Relaxed structures from a DFT study of O on an inner site of N in free-standing monolayer MoSi2N4

They can include metastable forms and reference structures, such as a clean host or a free molecule. Learned potentials proposed many of the starting structures, and made any amorphous part.

A slab (Mo36N143OSi72, net moment 1 μB), relaxed in HSE06:
252
Lattice="17.2989 0 0 -8.6494 14.9813 0 0 0 23" pbc="T T F"
N 1.444 0.831 7.726
N 4.325 0.832 7.74
N 7.208 0.833 7.743
N 10.091 0.833 7.743
N 12.973 0.832 7.74
N 15.854 0.831 7.727
N 0 3.333 7.726
N 2.884 3.33 7.736
N 5.766 3.33 7.743
N 8.649 3.33 7.743
N 11.532 3.33 7.743
N 14.414 3.33 7.737
N -1.442 5.827 7.74
N 1.442 5.827 7.74
N 4.325 5.826 7.743
N 7.208 5.826 7.743
N 10.091 5.826 7.743
N 12.974 5.826 7.743
N -2.884 8.323 7.742
N 0 8.323 7.741
N 2.884 8.323 7.742
N 5.767 8.323 7.743
N 8.649 8.323 7.743
N 11.532 8.323 7.743
N -4.325 10.82 7.742
N -1.442 10.82 7.741
N 1.442 10.82 7.741
N 4.325 10.82 7.742
N 7.208 10.82 7.743
N 10.09 10.82 7.743
N -5.766 13.316 7.74
N -2.883 13.317 7.741
N 0 13.317 7.741
N 2.883 13.317 7.741
N 5.766 13.316 7.74
N 8.649 13.316 7.737
Si 0 1.665 8.212
Si 2.883 1.665 8.23
Si 5.766 1.665 8.24
Si 8.649 1.665 8.24
Si 11.532 1.665 8.24
Si 14.415 1.665 8.231
Si -1.442 4.162 8.23
Si 1.442 4.162 8.23
Si 4.325 4.162 8.24
Si 7.208 4.162 8.241
Si 10.091 4.162 8.241
Si 12.974 4.162 8.24
Si -2.884 6.658 8.239
Si 0 6.659 8.237
Si 2.883 6.658 8.239
Si 5.767 6.658 8.24
Si 8.649 6.658 8.241
Si 11.532 6.658 8.241
Si -4.325 9.155 8.24
Si -1.442 9.155 8.238
Si 1.442 9.155 8.238
Si 4.325 9.155 8.24
Si 7.208 9.155 8.241
Si 10.091 9.155 8.241
Si -5.767 11.652 8.239
Si -2.883 11.652 8.238
Si 0 11.652 8.238
Si 2.883 11.652 8.239
Si 5.767 11.652 8.24
Si 8.649 11.652 8.24
Si -7.208 14.149 8.23
Si -4.325 14.149 8.237
Si -1.442 14.149 8.239
Si 1.442 14.149 8.239
Si 4.324 14.149 8.238
Si 7.208 14.149 8.231
N 0 1.665 9.942
N 2.878 1.67 9.967
N 5.763 1.666 9.974
N 8.649 1.665 9.974
N 11.536 1.666 9.974
N 14.42 1.67 9.967
N -1.444 4.155 9.967
N 1.444 4.155 9.967
N 4.322 4.16 9.975
N 7.207 4.162 9.975
N 10.092 4.162 9.975
N 12.976 4.16 9.975
N -2.883 6.655 9.974
N 0 6.656 9.971
N 2.883 6.655 9.973
N 5.766 6.657 9.975
N 8.649 6.658 9.975
N 11.533 6.657 9.975
N -4.325 9.155 9.973
N -1.442 9.154 9.972
N 1.442 9.154 9.972
N 4.325 9.155 9.974
N 7.209 9.156 9.975
N 10.09 9.156 9.975
N -5.769 11.654 9.973
N -2.884 11.652 9.972
N 0 11.652 9.972
N 2.884 11.653 9.973
N 5.769 11.655 9.974
N 8.649 11.655 9.975
N -1.442 14.15 9.972
N 1.442 14.15 9.973
N -7.215 14.151 9.966
N -4.327 14.15 9.971
N 4.327 14.151 9.971
N 7.214 14.151 9.967
Mo 0 0.012 11.184
Mo 2.877 0.003 11.2
Mo 5.764 0.001 11.202
Mo 8.649 0 11.203
Mo 11.535 0.001 11.203
Mo 14.422 0.004 11.201
Mo -1.432 2.491 11.184
Mo 1.432 2.491 11.184
Mo 4.319 2.496 11.206
Mo 7.206 2.497 11.204
Mo 10.092 2.497 11.204
Mo 12.98 2.496 11.207
Mo -2.88 4.989 11.206
Mo 0 4.987 11.2
Mo 2.879 4.989 11.206
Mo 5.764 4.993 11.206
Mo 8.649 4.994 11.206
Mo 11.535 4.992 11.206
Mo -4.324 7.489 11.204
Mo -1.442 7.488 11.202
Mo 1.441 7.488 11.202
Mo 4.324 7.489 11.204
Mo 7.208 7.491 11.206
Mo 10.091 7.491 11.206
Mo -5.767 9.989 11.204
Mo -2.884 9.987 11.203
Mo 0 9.987 11.203
Mo 2.883 9.987 11.203
Mo 5.767 9.989 11.204
Mo 8.649 9.99 11.206
Mo -7.21 12.49 11.206
Mo -4.327 12.486 11.202
Mo -1.442 12.485 11.203
Mo 1.442 12.485 11.203
Mo 4.327 12.486 11.202
Mo 7.21 12.49 11.206
O 0 1.665 12.358
N 2.858 1.662 12.435
N 5.764 1.665 12.433
N 8.649 1.665 12.435
N 11.535 1.665 12.433
N 14.441 1.662 12.436
N -1.427 4.141 12.435
N 1.426 4.141 12.435
N 4.319 4.158 12.438
N 7.207 4.161 12.436
N 10.092 4.161 12.436
N 12.979 4.159 12.438
N -2.882 6.656 12.433
N 0 6.654 12.43
N 2.882 6.656 12.433
N 5.765 6.658 12.436
N 8.649 6.658 12.437
N 11.534 6.658 12.436
N -4.325 9.155 12.434
N -1.442 9.154 12.433
N 1.441 9.154 12.433
N 4.325 9.155 12.434
N 7.208 9.157 12.436
N 10.091 9.157 12.436
N -5.768 11.654 12.433
N -2.884 11.653 12.433
N 0 11.652 12.433
N 2.884 11.653 12.433
N 5.768 11.654 12.433
N 8.649 11.658 12.437
N -1.443 14.15 12.433
N 1.443 14.15 12.433
N -7.218 14.172 12.435
N -4.329 14.151 12.43
N 4.328 14.151 12.43
N 7.218 14.173 12.436
Si 2.858 1.664 14.172
Si 5.761 1.664 14.167
Si 8.649 1.664 14.17
Si 11.538 1.664 14.168
Si 14.441 1.664 14.173
Si -1.428 4.14 14.172
Si 1.428 4.14 14.172
Si 4.319 4.158 14.173
Si 7.206 4.161 14.171
Si 10.093 4.161 14.171
Si 12.98 4.158 14.174
Si -2.88 6.654 14.167
Si 0 6.651 14.166
Si 2.88 6.654 14.167
Si 5.765 6.657 14.171
Si 8.649 6.658 14.172
Si 11.534 6.657 14.171
Si -4.325 9.155 14.169
Si -1.442 9.153 14.168
Si 1.441 9.153 14.168
Si 4.324 9.155 14.169
Si 7.208 9.157 14.171
Si 10.091 9.157 14.171
Si -5.769 11.657 14.167
Si -2.885 11.653 14.168
Si 0 11.652 14.168
Si 2.885 11.653 14.168
Si 5.768 11.657 14.168
Si 8.649 11.659 14.173
Si -1.444 14.15 14.168
Si 1.443 14.15 14.168
Si -7.22 14.172 14.172
Si -4.331 14.153 14.166
Si 4.331 14.153 14.167
Si 7.219 14.172 14.173
N 1.453 0.826 14.737
N 4.317 0.836 14.654
N 7.205 0.833 14.664
N 10.093 0.833 14.664
N 12.981 0.836 14.655
N 15.845 0.826 14.739
N 0 3.342 14.737
N 2.877 3.326 14.67
N 5.764 3.329 14.666
N 8.649 3.329 14.667
N 11.535 3.329 14.667
N 14.421 3.325 14.671
N -1.442 5.817 14.654
N 1.441 5.817 14.654
N 4.323 5.824 14.666
N 7.207 5.826 14.667
N 10.091 5.826 14.667
N 12.976 5.824 14.666
N -2.883 8.32 14.664
N 0 8.318 14.662
N 2.883 8.32 14.664
N 5.766 8.323 14.666
N 8.649 8.324 14.667
N 11.533 8.323 14.666
N -4.327 10.821 14.664
N -1.443 10.819 14.663
N 1.442 10.819 14.663
N 4.327 10.821 14.664
N 7.209 10.822 14.666
N 10.09 10.822 14.666
N -5.774 13.321 14.654
N -2.887 13.319 14.662
N 0 13.318 14.664
N 2.887 13.319 14.663
N 5.773 13.321 14.655
N 8.649 13.324 14.67
Si 0 1.664 15.274

A slab (Mo36N143OSi72, charge -1), relaxed in r2SCAN+rVV10:
252
Lattice="17.3378 0 0 -8.6689 15.015 0 0 0 23" pbc="T T F"
N 1.447 0.833 7.526
N 4.334 0.834 7.538
N 7.223 0.835 7.538
N 10.114 0.835 7.538
N 13.003 0.834 7.538
N 15.89 0.833 7.526
N 0 3.34 7.526
N 2.89 3.337 7.535
N 5.779 3.337 7.539
N 8.669 3.337 7.538
N 11.559 3.337 7.539
N 14.447 3.337 7.536
N -1.445 5.839 7.538
N 1.445 5.839 7.538
N 4.334 5.839 7.539
N 7.224 5.839 7.537
N 10.113 5.839 7.537
N 13.003 5.839 7.539
N -2.89 8.341 7.538
N 0 8.341 7.538
N 2.889 8.341 7.538
N 5.779 8.342 7.538
N 8.669 8.342 7.537
N 11.558 8.342 7.538
N -4.335 10.844 7.538
N -1.445 10.844 7.537
N 1.445 10.844 7.537
N 4.335 10.844 7.538
N 7.224 10.845 7.539
N 10.113 10.845 7.539
N -5.78 13.347 7.538
N -2.89 13.347 7.538
N 0 13.347 7.537
N 2.89 13.347 7.538
N 5.779 13.347 7.538
N 8.669 13.346 7.535
Si 0 1.669 8.021
Si 2.888 1.669 8.038
Si 5.778 1.669 8.043
Si 8.669 1.669 8.041
Si 11.559 1.669 8.043
Si 14.449 1.669 8.038
Si -1.445 4.17 8.038
Si 1.444 4.17 8.038
Si 4.334 4.171 8.044
Si 7.223 4.171 8.041
Si 10.114 4.171 8.041
Si 13.004 4.171 8.044
Si -2.89 6.673 8.043
Si 0 6.673 8.043
Si 2.889 6.673 8.043
Si 5.779 6.673 8.041
Si 8.669 6.673 8.041
Si 11.558 6.673 8.041
Si -4.335 9.176 8.041
Si -1.445 9.176 8.041
Si 1.444 9.176 8.041
Si 4.334 9.176 8.041
Si 7.224 9.176 8.041
Si 10.113 9.176 8.041
Si -5.78 11.679 8.043
Si -2.89 11.679 8.041
Si 0 11.678 8.041
Si 2.89 11.679 8.041
Si 5.779 11.679 8.043
Si 8.669 11.679 8.044
Si -7.225 14.182 8.038
Si -4.335 14.181 8.043
Si -1.445 14.181 8.041
Si 1.445 14.181 8.041
Si 4.335 14.181 8.043
Si 7.224 14.182 8.038
N 0 1.669 9.746
N 2.884 1.673 9.77
N 5.775 1.669 9.773
N 8.669 1.669 9.771
N 11.562 1.669 9.773
N 14.453 1.673 9.77
N -1.447 4.164 9.77
N 1.446 4.164 9.77
N 4.331 4.169 9.774
N 7.223 4.171 9.772
N 10.115 4.171 9.772
N 13.006 4.169 9.774
N -2.889 6.67 9.773
N 0 6.67 9.773
N 2.888 6.67 9.773
N 5.779 6.672 9.772
N 8.669 6.673 9.772
N 11.559 6.672 9.772
N -4.335 9.176 9.771
N -1.445 9.175 9.772
N 1.444 9.175 9.772
N 4.334 9.176 9.772
N 7.225 9.177 9.772
N 10.113 9.177 9.772
N -5.782 11.681 9.773
N -2.891 11.679 9.772
N 0 11.678 9.772
N 2.89 11.679 9.772
N 5.781 11.681 9.773
N 8.669 11.682 9.774
N -7.231 14.184 9.77
N -4.337 14.183 9.773
N -1.446 14.181 9.772
N 1.445 14.181 9.772
N 4.337 14.183 9.773
N 7.231 14.184 9.77
Mo 0 0.013 11.004
Mo 2.882 0.005 11.019
Mo 5.776 0.001 11.016
Mo 8.669 0.001 11.016
Mo 11.561 0.001 11.017
Mo 14.455 0.004 11.019
Mo -1.434 2.496 11.004
Mo 1.434 2.496 11.004
Mo 4.327 2.502 11.021
Mo 7.222 2.503 11.016
Mo 10.115 2.503 11.016
Mo 13.01 2.502 11.021
Mo -2.885 4.999 11.021
Mo 0 4.996 11.019
Mo 2.885 4.999 11.02
Mo 5.776 5.004 11.018
Mo 8.669 5.005 11.017
Mo 11.561 5.004 11.018
Mo -4.334 7.506 11.016
Mo -1.445 7.505 11.016
Mo 1.444 7.505 11.016
Mo 4.333 7.506 11.016
Mo 7.224 7.508 11.017
Mo 10.114 7.508 11.017
Mo -5.781 10.012 11.016
Mo -2.89 10.01 11.016
Mo 0 10.009 11.016
Mo 2.89 10.01 11.016
Mo 5.78 10.012 11.016
Mo 8.669 10.013 11.018
Mo -7.227 12.52 11.021
Mo -4.337 12.515 11.016
Mo -1.446 12.513 11.016
Mo 1.445 12.513 11.016
Mo 4.336 12.515 11.017
Mo 7.227 12.52 11.021
O 0 1.669 12.184
N 2.867 1.667 12.267
N 5.778 1.67 12.258
N 8.669 1.669 12.259
N 11.559 1.67 12.258
N 14.47 1.666 12.267
N -1.432 4.152 12.266
N 1.431 4.153 12.266
N 4.33 4.168 12.264
N 7.223 4.171 12.26
N 10.114 4.171 12.26
N 13.007 4.169 12.264
N -2.891 6.672 12.258
N 0 6.67 12.258
N 2.89 6.672 12.258
N 5.778 6.673 12.26
N 8.669 6.673 12.261
N 11.559 6.673 12.26
N -4.335 9.176 12.259
N -1.445 9.175 12.26
N 1.445 9.175 12.26
N 4.335 9.176 12.259
N 7.224 9.177 12.26
N 10.113 9.177 12.26
N -5.781 11.679 12.258
N -2.891 11.679 12.26
N 0 11.678 12.26
N 2.89 11.679 12.26
N 5.781 11.679 12.258
N 8.669 11.684 12.264
N -7.234 14.202 12.267
N -4.338 14.183 12.258
N -1.446 14.182 12.26
N 1.445 14.182 12.26
N 4.337 14.183 12.259
N 7.233 14.202 12.266
Si 2.833 1.655 14.019
Si 5.767 1.667 13.994
Si 8.669 1.668 13.994
Si 11.57 1.667 13.994
Si 14.504 1.655 14.019
Si -1.406 4.128 14.018
Si 1.405 4.128 14.018
Si 4.317 4.161 14.001
Si 7.22 4.169 13.995
Si 10.118 4.169 13.995
Si 13.02 4.161 14.001
Si -2.883 6.664 13.994
Si 0 6.657 13.998
Si 2.882 6.664 13.994
Si 5.775 6.671 13.995
Si 8.669 6.673 13.995
Si 11.562 6.671 13.995
Si -4.334 9.176 13.994
Si -1.445 9.172 13.995
Si 1.444 9.172 13.995
Si 4.334 9.176 13.994
Si 7.224 9.181 13.995
Si 10.113 9.181 13.995
Si -5.784 11.689 13.994
Si -2.893 11.681 13.995
Si 0 11.678 13.995
Si 2.893 11.681 13.995
Si 5.784 11.689 13.994
Si 8.669 11.698 14.001
Si -7.242 14.237 14.019
Si -4.348 14.189 13.999
Si -1.449 14.183 13.995
Si 1.448 14.183 13.995
Si 4.347 14.189 13.999
Si 7.241 14.237 14.018
N 4.33 0.84 14.481
N 7.222 0.836 14.49
N 10.115 0.836 14.49
N 13.007 0.84 14.481
N 2.882 3.333 14.498
N 5.776 3.337 14.491
N 8.669 3.338 14.492
N 11.561 3.337 14.491
N 14.455 3.332 14.498
N -1.448 5.832 14.481
N 1.447 5.833 14.481
N 4.333 5.836 14.491
N 7.223 5.839 14.493
N 10.114 5.839 14.493
N 13.004 5.836 14.491
N -2.891 8.339 14.49
N 0 8.337 14.49
N 2.89 8.339 14.49
N 5.78 8.342 14.492
N 8.669 8.342 14.492
N 11.557 8.341 14.492
N -4.337 10.845 14.49
N -1.446 10.844 14.491
N 1.445 10.844 14.492
N 4.337 10.845 14.49
N 7.226 10.847 14.491
N 10.111 10.847 14.491
N -5.787 13.348 14.481
N -2.893 13.349 14.49
N 0 13.348 14.492
N 2.893 13.349 14.49
N 5.786 13.348 14.481
N 8.669 13.356 14.497
N 1.457 0.827 14.584
N 15.88 0.828 14.583
N 0 3.35 14.582
Si -0.001 1.669 15.474

A slab (Mo36N143OSi72, charge -1, net moment 2 μB), relaxed in r2SCAN+rVV10:
252
Lattice="17.3378 0 0 -8.6689 15.015 0 0 0 23" pbc="T T F"
N 1.442 0.836 8.035
N 4.334 0.834 8.023
N 7.224 0.834 8.022
N 10.113 0.834 8.022
N 13.003 0.834 8.023
N 15.895 0.836 8.035
N 0 3.334 8.035
N 2.891 3.338 8.023
N 5.779 3.337 8.024
N 8.669 3.337 8.023
N 11.558 3.337 8.023
N 14.447 3.337 8.023
N -1.445 5.839 8.023
N 1.445 5.839 8.023
N 4.335 5.84 8.024
N 7.224 5.839 8.023
N 10.113 5.839 8.023
N 13.003 5.839 8.023
N -2.89 8.342 8.022
N 0 8.342 8.023
N 2.889 8.342 8.022
N 5.779 8.342 8.023
N 8.669 8.342 8.023
N 11.558 8.342 8.022
N -4.335 10.844 8.022
N -1.445 10.844 8.021
N 1.445 10.844 8.021
N 4.334 10.844 8.022
N 7.224 10.844 8.024
N 10.113 10.844 8.024
N -5.78 13.347 8.023
N -2.89 13.347 8.023
N 0 13.347 8.021
N 2.889 13.347 8.023
N 5.779 13.347 8.024
N 8.669 13.345 8.023
Si 2.891 1.67 8.525
Si 5.78 1.669 8.528
Si 8.669 1.669 8.527
Si 11.557 1.669 8.527
Si 14.446 1.669 8.525
Si -1.447 4.172 8.525
Si 1.446 4.172 8.525
Si 4.336 4.172 8.529
Si 7.225 4.171 8.528
Si 10.113 4.171 8.528
Si 13.001 4.172 8.529
Si -2.891 6.674 8.528
Si 0 6.674 8.527
Si 2.89 6.674 8.528
Si 5.78 6.674 8.528
Si 8.669 6.673 8.528
Si 11.557 6.674 8.528
Si -4.335 9.176 8.527
Si -1.445 9.176 8.527
Si 1.445 9.176 8.527
Si 4.334 9.176 8.527
Si 7.224 9.175 8.528
Si 10.113 9.175 8.528
Si -5.779 11.677 8.528
Si -2.889 11.678 8.527
Si 0 11.678 8.526
Si 2.889 11.678 8.527
Si 5.779 11.677 8.528
Si 8.669 11.676 8.529
Si -7.224 14.179 8.525
Si -4.334 14.18 8.527
Si -1.445 14.181 8.527
Si 1.444 14.181 8.527
Si 4.333 14.18 8.527
Si 7.224 14.179 8.525
Si 0 1.668 8.554
N 0 1.668 10.288
N 2.894 1.674 10.257
N 5.781 1.669 10.258
N 8.669 1.669 10.257
N 11.556 1.669 10.258
N 14.443 1.674 10.257
N -1.452 4.172 10.257
N 1.452 4.172 10.257
N 4.337 4.173 10.26
N 7.225 4.172 10.258
N 10.112 4.172 10.258
N 13 4.172 10.259
N -2.891 6.675 10.258
N 0 6.673 10.258
N 2.891 6.675 10.258
N 5.78 6.674 10.258
N 8.669 6.673 10.258
N 11.557 6.674 10.258
N -4.335 9.176 10.257
N -1.445 9.177 10.257
N 1.444 9.177 10.257
N 4.334 9.176 10.257
N 7.224 9.175 10.258
N 10.113 9.175 10.258
N -5.779 11.676 10.258
N -2.889 11.678 10.257
N 0 11.678 10.256
N 2.889 11.678 10.257
N 5.778 11.676 10.258
N 8.669 11.675 10.259
N -7.227 14.174 10.257
N -4.335 14.181 10.258
N -1.444 14.181 10.257
N 1.444 14.181 10.257
N 4.335 14.181 10.258
N 7.226 14.174 10.257
Mo 2.889 0.001 11.498
Mo 5.781 -0.001 11.499
Mo 8.669 0 11.499
Mo 11.557 -0.001 11.499
Mo 14.448 0.001 11.498
Mo 1.472 2.519 11.494
Mo 4.34 2.503 11.501
Mo 7.226 2.503 11.5
Mo 10.111 2.503 11.5
Mo 12.997 2.503 11.501
Mo 15.865 2.518 11.494
Mo -2.894 5.01 11.501
Mo 0 5.004 11.498
Mo 2.893 5.01 11.501
Mo 5.781 5.006 11.501
Mo 8.669 5.006 11.501
Mo 11.556 5.006 11.5
Mo -4.336 7.509 11.5
Mo -1.445 7.51 11.499
Mo 1.444 7.51 11.499
Mo 4.335 7.509 11.5
Mo 7.225 7.507 11.5
Mo 10.113 7.507 11.5
Mo -5.779 10.008 11.5
Mo -2.89 10.01 11.499
Mo 0 10.011 11.499
Mo 2.889 10.01 11.499
Mo 5.778 10.008 11.5
Mo 8.669 10.007 11.5
Mo -7.222 12.507 11.501
Mo -4.333 12.512 11.499
Mo -1.444 12.512 11.499
Mo 1.444 12.512 11.499
Mo 4.332 12.512 11.499
Mo 7.221 12.507 11.501
Mo 8.669 14.983 11.494
N 2.892 1.67 12.738
N 5.782 1.668 12.741
N 8.669 1.668 12.742
N 11.555 1.668 12.742
N 14.444 1.67 12.739
N -1.449 4.172 12.738
N 1.448 4.173 12.739
N 4.337 4.172 12.742
N 7.225 4.171 12.743
N 10.112 4.171 12.743
N 13 4.172 12.743
N -2.891 6.676 12.741
N 0 6.672 12.739
N 2.891 6.676 12.741
N 5.78 6.674 12.743
N 8.669 6.673 12.743
N 11.557 6.674 12.743
N -4.334 9.176 12.742
N -1.445 9.177 12.741
N 1.444 9.177 12.741
N 4.334 9.176 12.742
N 7.224 9.175 12.743
N 10.114 9.175 12.743
N -5.778 11.676 12.741
N -2.889 11.678 12.741
N 0 11.678 12.742
N 2.889 11.678 12.741
N 5.777 11.676 12.741
N 8.669 11.676 12.742
N -7.224 14.177 12.738
N -4.336 14.182 12.739
N -1.445 14.18 12.741
N 1.444 14.18 12.741
N 4.335 14.182 12.739
N 7.224 14.178 12.739
O -0.001 1.669 12.818
Si -0.001 1.669 14.526
Si 2.899 1.673 14.467
Si 5.782 1.669 14.471
Si 8.669 1.668 14.472
Si 11.555 1.669 14.471
Si 14.438 1.673 14.467
Si -1.454 4.177 14.467
Si 1.453 4.177 14.467
Si 4.339 4.174 14.471
Si 7.225 4.172 14.472
Si 10.112 4.171 14.472
Si 12.998 4.174 14.471
Si -2.892 6.676 14.471
Si 0 6.676 14.467
Si 2.892 6.676 14.471
Si 5.78 6.674 14.472
Si 8.669 6.673 14.473
Si 11.557 6.674 14.472
Si -4.335 9.176 14.472
Si -1.445 9.177 14.47
Si 1.444 9.177 14.471
Si 4.334 9.176 14.472
Si 7.224 9.174 14.472
Si 10.114 9.174 14.472
Si -5.778 11.675 14.47
Si -2.889 11.678 14.47
Si 0 11.678 14.471
Si 2.888 11.678 14.471
Si 5.778 11.675 14.471
Si 8.669 11.673 14.471
Si -7.223 14.17 14.467
Si -4.332 14.18 14.467
Si -1.444 14.18 14.47
Si 1.444 14.18 14.471
Si 4.332 14.18 14.468
Si 7.222 14.171 14.467
N 1.443 0.835 14.96
N 4.334 0.834 14.974
N 7.224 0.834 14.977
N 10.113 0.834 14.978
N 13.003 0.834 14.975
N 15.894 0.836 14.961
N 0 3.335 14.96
N 2.89 3.337 14.976
N 5.78 3.336 14.978
N 8.669 3.336 14.979
N 11.557 3.336 14.978
N 14.446 3.337 14.977
N -1.445 5.839 14.974
N 1.444 5.839 14.974
N 4.334 5.84 14.978
N 7.224 5.839 14.979
N 10.113 5.839 14.979
N 13.003 5.84 14.978
N -2.89 8.342 14.977
N 0 8.341 14.976
N 2.889 8.342 14.977
N 5.779 8.342 14.978
N 8.669 8.342 14.978
N 11.559 8.342 14.978
N -4.334 10.845 14.977
N -1.445 10.844 14.977
N 1.444 10.844 14.977
N 4.333 10.845 14.977
N 7.223 10.844 14.978
N 10.114 10.844 14.978
N -5.78 13.347 14.974
N -2.89 13.347 14.975
N 0 13.347 14.977
N 2.89 13.347 14.976
N 5.779 13.348 14.975
N 8.669 13.346 14.976
